Relaxed surfaces of ThPdSe2 (P21/c)

Miller indices refer to the conventional cell with roughly a = 6.7 Å, b = 7.5 Å, c = 7.2 Å, beta = 97.5°. A slab's termination, or an adsorbate's site, needn't be the most stable one. Unless it was free, the lattice is the bulk crystal's, which may come from another functional.

A (111) slab (12 Pd, 24 Se and 12 Th atoms), relaxed in r2SCAN:
48
Lattice="10.0244 0 0 -4.746 9.1119 0 0 0 27.4198" pbc="T T F"
Se -2.784 6.289 7.923
Se 3.455 5.019 7.978
Se 0.489 3.439 8.391
Se 2.629 8.644 8.789
Pd 5.659 4.284 8.963
Pd -1.437 7.789 9.405
Th 0.772 6.209 9.495
Th 5.001 6.978 9.639
Th 8.499 2.091 10.047
Th 2.973 2.887 9.963
Pd -1.992 5.099 10.023
Pd 5.312 0.571 10.077
Se 1.063 0.535 10.369
Se 5.807 2.838 10.933
Se 2.959 5.612 11.343
Se -0.354 4.319 11.733
Se -0.652 8.13 11.749
Se 8.139 0.095 12.376
Se 6.188 6.512 12.354
Pd 1.402 7.202 12.774
Se 2.854 2.502 12.96
Pd 8.715 2.407 13.088
Th 0.909 0.213 13.434
Th 5.48 1.014 13.358
Th -1.362 5.913 13.986
Th 4.091 5.112 14.062
Pd 0.856 3.72 14.332
Se 6.717 3.625 14.46
Pd 3.423 8.036 14.646
Se 1.433 6.031 15.044
Se -1.363 8.727 15.066
Se -0.099 1.807 15.687
Se 5.477 7.108 15.671
Se 6.612 0.514 16.076
Se 3.764 3.288 16.487
Se -1.517 5.591 17.051
Pd 4.259 5.556 17.343
Pd 1.538 1.028 17.397
Th 1.072 4.036 17.373
Th 6.598 3.239 17.457
Th -0.175 8.26 17.781
Th 4.053 9.029 17.925
Pd -3.762 7.449 18.015
Pd 3.912 1.842 18.456
Se 2.196 6.594 18.631
Se -0.943 2.688 19.029
Se 6.116 1.107 19.442
Se -2.416 8.95 19.497

A (11-1) slab (12 Pd, 24 Se and 12 Th atoms), relaxed in r2SCAN with the first 16 atoms held:
48
Lattice="9.3475 0 0 -4.1175 9.1398 0 0 0 27.731" pbc="T T F"
Se 4.661 3.873 12.045
Pd 4.336 1.457 12.493
Pd 6.514 5.989 12.549
Se -0.888 2.251 12.573
Se 2.046 0.385 12.774
Th 1.858 3.36 13.3
Se 2.391 6.361 13.256
Th 4.473 8.555 13.721
Th -0.356 7.451 14.01
Th 6.377 3.506 14.431
Se 5.844 0.505 14.475
Se 6.189 6.481 14.957
Pd 1.721 0.878 15.182
Se -0.224 4.615 15.158
Pd 3.899 5.41 15.238
Se 3.574 2.993 15.686
Se 0.083 6.224 7.393
Se 4.288 5.07 8.304
Se 7.179 2.845 8.423
Se 2.058 0.176 8.489
Pd 0.894 8.163 8.678
Pd -0.089 4.24 8.895
Th -2.323 6.239 9.018
Th 4.414 2.3 9.549
Th -0.331 1.195 9.918
Th 2.245 6.267 10.038
Se 1.715 3.318 10.326
Se 6.178 0.173 10.573
Pd -0.885 8.765 10.676
Pd 7.04 3.855 10.801
Se 4.935 7.485 10.906
Se -0.587 6.186 11.387
Se 8.822 0.68 16.344
Se -0.818 8.521 16.825
Pd 1.195 3.011 16.93
Pd 5.003 7.241 17.055
Se 2.057 6.693 17.158
Se 6.52 3.548 17.405
Th 5.99 0.599 17.693
Th -0.781 5.671 17.813
Th 3.821 4.566 18.182
Th 1.211 0.627 18.713
Pd -1.024 2.627 18.836
Pd 3.224 7.844 19.053
Se 6.177 6.69 19.242
Se 1.056 4.021 19.308
Se 3.947 1.797 19.427
Se 8.152 0.642 20.338

A (10-1) slab (12 Pd, 24 Se and 12 Th atoms), relaxed in r2SCAN with the first 21 atoms held:
48
Lattice="7.58 0 0 0 9.3475 0 0 0 30.5708" pbc="T T F"
Se 0.652 0.544 12.547
Th 4.167 4.874 12.917
Se 5.492 7.621 12.933
Pd 6.196 2.397 13.311
Pd 1.384 2.833 13.379
Th 3.413 0.356 13.774
Se 2.088 6.957 13.757
Se 6.928 4.686 14.143
Se 3.138 3.159 15.101
Se 5.878 0.888 15.487
Th 7.203 7.489 15.47
Pd 5.174 5.012 15.865
Pd 2.406 5.448 15.932
Se 1.702 0.224 16.31
Th 0.377 2.971 16.327
Se 4.442 7.301 16.696
Se 0.652 5.774 17.654
Th 4.167 0.757 18.023
Se 5.492 3.503 18.04
Pd 6.196 7.627 18.418
Pd 1.384 8.063 18.486
Se 3.196 6.368 7.399
Se 5.53 2.273 7.701
Th 3.96 9.115 8.142
Se 1.806 1.755 8.351
Pd 5.315 6.562 8.77
Th 3.652 3.979 8.96
Se 6.813 8.625 9.037
Pd 2.748 6.939 9.996
Th 7.153 2.043 10.243
Se 6.017 4.865 10.458
Pd 2.274 0.307 10.556
Pd 4.851 8.815 10.735
Se 1.776 4.426 11.147
Th 0.373 7.157 11.26
Se 4.462 2.014 11.541
Se 2.049 2.882 18.858
Th 3.388 5.6 18.982
Se 6.883 0.541 19.155
Se 3.112 8.53 20.249
Th 7.225 3.573 20.569
Se 5.765 6.182 20.662
Pd 3.333 1.627 20.783
Th 0.394 8.03 21.147
Pd 5.84 1.093 21.361
Se 1.715 5.426 21.5
Se 4.738 3.034 22.251
Se 0.534 1.335 22.422
